Relaxed point defects in Ac2MgO4 (I4/mmm)

Each is one defect in a periodic cell, named by the atoms that it adds and removes. Nearby atoms may have rearranged, and its site needn't be the most stable one. Unless it was free, the lattice is the bulk crystal's, which may come from another functional.

One interstitial Cl atom (Ac18ClMg9O36, charge -1), loosely relaxed in r2SCAN:
64
Lattice="-5.9318 -5.9318 -6.5716 -5.9318 5.9318 -6.5716 5.9318 -5.9318 -6.5716" pbc="T T T"
O -5.817 -5.916 -17.503
O -7.828 -3.986 -15.453
O -3.922 -4.037 -15.467
O -3.924 -7.755 -15.446
Ac -9.855 -1.96 -15.078
Ac -1.999 -9.822 -15.008
Ac -5.873 -1.896 -15.008
Ac -1.977 -1.896 -15.01
Ac -5.9 -5.905 -14.94
Ac -1.943 -5.905 -14.947
Mg -3.924 -3.891 -13.41
O -3.927 -1.901 -13.399
O -7.896 -1.905 -13.29
Mg -7.873 -3.899 -13.239
O -5.896 -3.897 -13.167
O -1.951 -3.895 -13.165
Mg -3.924 -7.883 -13.14
O -1.947 -7.849 -13.12
O -3.921 -5.877 -13.052
O -5.893 0.073 -13.058
O -1.954 0.071 -13.058
Ac -1.95 -9.839 -11.387
Ac -9.848 -1.914 -11.425
Ac -6.125 -1.771 -11.413
Ac -1.729 -1.776 -11.413
Ac -5.914 -5.907 -11.326
Ac -1.937 -5.907 -11.323
Cl -3.924 -3.493 -10.984
O 0.095 -7.952 -10.935
O -7.936 -3.739 -10.943
O 0.093 -3.738 -10.944
O -7.964 0.023 -10.929
O -3.925 0.07 -10.924
O -3.924 -5.885 -9.852
O 2.008 -5.836 -8.957
O -1.407 -5.854 -8.858
O -5.988 -1.816 -8.893
O -1.853 -1.814 -8.894
O -5.951 1.946 -8.882
Ac 0.084 -3.887 -8.431
Ac -3.924 0.027 -8.433
Ac -3.923 -3.947 -8.248
Mg -5.928 -5.867 -6.73
O -3.923 -5.886 -6.736
Mg -1.918 -5.865 -6.732
O -5.884 -3.904 -6.67
O -1.964 -3.902 -6.669
O 2.009 -3.925 -6.749
Mg -5.907 2.032 -6.667
O -5.881 4.026 -6.715
Mg 2.008 -5.889 -6.558
Mg -5.904 -1.923 -6.584
O -3.924 -1.91 -6.637
Mg -1.944 -1.921 -6.583
O -5.886 0.054 -6.556
O -1.962 0.055 -6.559
O -3.924 2.011 -6.646
O 0.031 -1.917 -6.548
Ac -3.918 0.082 -4.864
Ac -3.925 -3.929 -4.779
Ac 0.035 -3.907 -4.815
O 2.008 -2.421 -4.397
O -2.014 -2.025 -4.364
O -0.507 0.074 -2.287

One interstitial Cl atom (Ac18ClMg9O36, charge +1), loosely relaxed in r2SCAN:
64
Lattice="-5.9318 -5.9318 -6.5716 -5.9318 5.9318 -6.5716 5.9318 -5.9318 -6.5716" pbc="T T T"
O -5.889 -5.84 -17.456
O -7.865 -3.941 -15.455
O -3.821 -3.944 -15.465
O -3.89 -7.912 -15.438
Ac -1.952 -9.875 -15.009
Ac -1.926 -5.935 -15.002
Ac -1.925 -1.953 -14.998
Ac -5.93 -1.952 -14.937
Mg -3.931 -3.94 -13.464
Mg -3.911 -7.898 -13.237
O -1.924 -7.941 -13.168
O -3.917 -5.926 -13.236
Mg -7.873 -3.941 -13.171
O -5.886 -3.941 -13.202
O -7.873 -1.96 -13.173
O -3.92 -1.954 -13.238
O 0.015 -5.913 -13.09
O 0.015 -1.969 -13.093
Mg 0.011 -3.941 -13.032
O -2.023 -3.939 -12.762
Ac -1.947 -9.878 -11.387
Ac -1.818 -6.156 -11.382
Ac -9.836 -1.998 -11.358
Ac -5.989 -1.816 -11.383
Ac -1.811 -1.72 -11.381
Cl -3.716 -3.936 -11.082
O 0.037 -7.969 -10.887
O -3.91 -7.931 -10.903
O 0.233 -3.937 -10.872
O -7.888 -0.023 -10.928
O -3.917 0.051 -10.906
O -5.186 -3.941 -10.221
O -1.908 -5.908 -8.872
O 2.043 -5.901 -8.87
O -1.91 -1.979 -8.869
O -5.985 -1.652 -8.854
O -6.068 1.987 -8.83
Ac 0.073 -3.941 -8.415
Ac -3.946 0.043 -8.384
Ac -0.001 0.001 -8.366
Ac -3.951 3.942 -8.383
Ac -3.776 -3.942 -8.173
Mg -5.882 -5.92 -6.703
Mg 2.02 -5.914 -6.663
O -5.858 -3.941 -6.741
Mg -5.881 -1.962 -6.706
O -3.936 1.992 -6.686
O -3.914 -5.916 -6.623
Mg -1.941 -5.921 -6.572
O 0.036 -5.89 -6.607
O 4.007 -5.873 -6.596
O 2.019 -3.94 -6.633
O -3.914 -1.966 -6.622
Mg -1.94 -1.961 -6.569
O 0.036 -1.99 -6.606
O -1.941 0.009 -6.6
O -1.931 -3.941 -6.501
Ac 0.059 -3.938 -4.811
Ac -0.056 -0.132 -4.809
Ac -3.9 0.052 -4.79
Ac -3.967 -3.94 -4.745
O -1.957 -1.926 -4.353
O -2.112 1.994 -4.358
O -0.062 -0.294 -2.28

One interstitial Cl atom (Ac18ClMg9O36, atomic moments summing to 0.9 μB), loosely relaxed in r2SCAN:
64
Lattice="-5.9318 -5.9318 -6.5716 -5.9318 5.9318 -6.5716 5.9318 -5.9318 -6.5716" pbc="T T T"
O -5.904 -5.842 -17.481
O -3.987 -3.942 -15.452
O -3.95 -7.884 -15.446
O -7.798 -3.939 -15.431
Ac -1.88 -5.898 -14.976
Ac -9.828 -2.004 -14.986
Ac -1.881 -1.982 -14.977
Ac -5.905 -5.925 -14.937
Ac -5.902 -1.957 -14.935
Mg -3.897 -3.941 -13.397
O -1.909 -3.94 -13.315
Mg -3.905 -7.891 -13.196
O -1.914 -7.909 -13.239
O -3.902 -5.919 -13.157
Mg -7.86 -3.94 -13.168
O -3.902 -1.963 -13.157
O 0.068 -5.914 -13.051
O -5.876 -3.942 -13.123
O -7.856 -1.955 -13.115
O 0.068 -1.967 -13.052
Ac -1.929 -9.876 -11.382
Ac -1.797 -6.095 -11.393
Ac -9.852 -1.948 -11.386
Ac -5.921 -1.879 -11.356
Ac -1.794 -1.783 -11.394
O -3.787 -7.955 -10.928
O 0.023 -7.97 -10.909
Cl -3.648 -3.941 -10.928
O 0.06 -3.939 -10.898
O -7.91 0.079 -10.915
O -3.792 0.073 -10.928
O -6.183 -3.94 -10.043
O -1.863 -5.992 -8.874
O 1.983 -5.931 -8.875
O -1.862 -1.891 -8.873
O -5.819 1.99 -8.899
O -5.822 -1.502 -8.841
Ac 0.019 -3.939 -8.418
Ac 3.893 -3.942 -8.397
Ac -3.895 0.056 -8.415
Ac -3.926 -3.941 -8.181
Mg -5.875 -5.937 -6.689
O 4.018 -5.905 -6.667
O -5.899 -3.94 -6.743
Mg -5.875 -1.944 -6.689
O -3.909 -5.892 -6.61
Mg -1.928 -5.917 -6.588
O 0.046 -5.886 -6.576
Mg 2.026 -5.922 -6.625
O -1.947 -3.941 -6.645
O 2.005 -3.941 -6.607
O -3.909 -1.989 -6.61
Mg -1.928 -1.964 -6.588
O 0.046 -1.995 -6.574
O -3.908 1.992 -6.633
O -1.925 0.006 -6.545
Mg -5.883 1.992 -6.537
Ac 0.071 -3.941 -4.83
Ac 0.01 -0.07 -4.783
Ac -3.919 -0.002 -4.813
Ac -3.915 -3.94 -4.73
O -2.261 1.99 -4.39
O -1.981 -2.027 -4.343
O 0.109 -0.447 -2.27
